Relaxed surfaces of Mg2GeCu3 (P63/mmc)

Miller indices refer to the conventional cell with roughly a = 5.0 Å, c = 8.0 Å. A slab's termination, or an adsorbate's site, needn't be the most stable one. Unless it was free, the lattice is the bulk crystal's, which may come from another functional.

A (0001) slab (6 Cu, 2 Ge and 4 Mg atoms), relaxed in RPBE with the first 6 atoms held:
12
Lattice="5.1247 0 0 -2.5624 4.4381 0 0 0 20.9627" pbc="T T F"
Cu 1.313 0.758 9.717
Cu 3.811 0.758 9.717
Cu 2.562 2.921 9.717
Mg 0 2.959 11.246
Ge 0 0 11.76
Mg 2.562 1.479 12.273
Mg 2.562 1.479 7.329
Ge 0 0 7.489
Mg 0 2.959 8.299
Cu 0 1.531 13.663
Cu -1.236 3.672 13.663
Cu 1.236 3.672 13.663

A (0001) slab (6 Cu, 2 Ge and 4 Mg atoms), relaxed in RPBE with the first 6 atoms held:
12
Lattice="5.1247 0 0 -2.5624 4.4381 0 0 0 20.9627" pbc="T T F"
Mg 2.562 1.479 6.079
Ge 0 0 6.239
Mg 0 2.959 7.049
Cu 1.313 0.758 8.467
Cu 3.811 0.758 8.467
Cu 2.562 2.921 8.467
Mg 0 2.959 9.99
Ge 0 0 10.484
Mg 2.562 1.479 11.189
Cu 0 1.529 12.413
Cu -1.238 3.674 12.413
Cu 1.238 3.674 12.413

A (0001) slab (6 Cu, 2 Ge and 4 Mg atoms), relaxed in RPBE with the first 6 atoms held:
12
Lattice="5.1247 0 0 -2.5624 4.4381 0 0 0 20.9627" pbc="T T F"
Cu 0 1.531 6.049
Cu -1.236 3.672 6.049
Cu 1.236 3.672 6.049
Mg 2.562 1.479 7.439
Ge 0 0 7.953
Mg 0 2.959 8.467
Cu 1.296 0.748 10.011
Cu 3.828 0.748 10.011
Cu 2.562 2.941 10.011
Mg 0 2.959 11.415
Ge 0 0 12.245
Mg 2.562 1.479 12.387

A (0001) slab with Cl added as an adsorbate (1 Cl, 6 Cu, 2 Ge and 4 Mg atoms), relaxed in RPBE with the first 6 atoms held:
13
Lattice="5.1247 0 0 -2.5624 4.4381 0 0 0 20.9627" pbc="T T F"
Cu 0 1.531 6.049
Cu -1.236 3.672 6.049
Cu 1.236 3.672 6.049
Mg 2.562 1.479 7.439
Ge 0 0 7.953
Mg 0 2.959 8.467
Cu 1.321 0.74 9.984
Cu 3.804 0.74 9.984
Cu 2.562 2.914 10.065
Mg 0 2.941 11.595
Ge 0 0.04 12.038
Mg 2.562 1.369 12.557
Cl 0 3.814 14.05

A (0001) slab with Cl added as an adsorbate (1 Cl, 6 Cu, 2 Ge and 4 Mg atoms), relaxed in RPBE with the first 6 atoms held:
13
Lattice="5.1247 0 0 -2.5624 4.4381 0 0 0 20.9627" pbc="T T F"
Mg 2.562 1.479 6.079
Ge 0 0 6.239
Mg 0 2.959 7.049
Cu 1.313 0.758 8.467
Cu 3.811 0.758 8.467
Cu 2.562 2.921 8.467
Mg 0 2.959 9.994
Ge 0 0 10.591
Mg 2.562 1.479 11.115
Cu 0 1.506 12.466
Cu -1.258 3.685 12.466
Cu 1.258 3.685 12.466
Cl 0 2.959 14.383

A (0001) slab with Cl added as an adsorbate (1 Cl, 6 Cu, 2 Ge and 4 Mg atoms), relaxed in RPBE with the first 6 atoms held:
13
Lattice="5.1247 0 0 -2.5624 4.4381 0 0 0 20.9627" pbc="T T F"
Cu 0 1.531 6.049
Cu -1.236 3.672 6.049
Cu 1.236 3.672 6.049
Mg 2.562 1.479 7.439
Ge 0 0 7.953
Mg 0 2.959 8.467
Cu 1.315 0.752 10.034
Cu 3.809 0.76 9.978
Cu 2.568 2.924 10.034
Mg 0.031 2.941 11.533
Ge 5.101 0.013 12.051
Mg 2.622 1.445 12.583
Cl -0.218 3.085 13.975

A (0001) slab with OH added as an adsorbate (6 Cu, 2 Ge, 1 H, 4 Mg and 1 O atoms), relaxed in RPBE with the first 6 atoms held:
14
Lattice="5.1247 0 0 -2.5624 4.4381 0 0 0 20.9627" pbc="T T F"
Cu 0 1.531 6.049
Cu -1.236 3.672 6.049
Cu 1.236 3.672 6.049
Mg 2.562 1.479 7.439
Ge 0 0 7.953
Mg 0 2.959 8.467
Cu 1.316 0.739 9.967
Cu 3.805 0.726 9.978
Cu 2.571 2.907 10.05
Mg 0.015 2.948 11.703
Ge 0.012 0.027 12.017
Mg 2.574 1.314 12.475
O 0.065 4.011 13.498
H -0.665 3.834 14.116

A (0001) slab with OH added as an adsorbate (6 Cu, 2 Ge, 1 H, 4 Mg and 1 O atoms), relaxed in RPBE with the first 6 atoms held:
14
Lattice="5.1247 0 0 -2.5624 4.4381 0 0 0 20.9627" pbc="T T F"
Cu 0 1.531 6.049
Cu -1.236 3.672 6.049
Cu 1.236 3.672 6.049
Mg 2.562 1.479 7.439
Ge 0 0 7.953
Mg 0 2.959 8.467
Cu 1.304 0.768 10.035
Cu 3.821 0.768 10.035
Cu 2.562 2.92 9.955
Mg 0 3.032 11.582
Ge 2.562 4.393 12.046
Mg 2.562 1.624 12.512
O 0 2.387 13.461
H 0 3.029 14.192
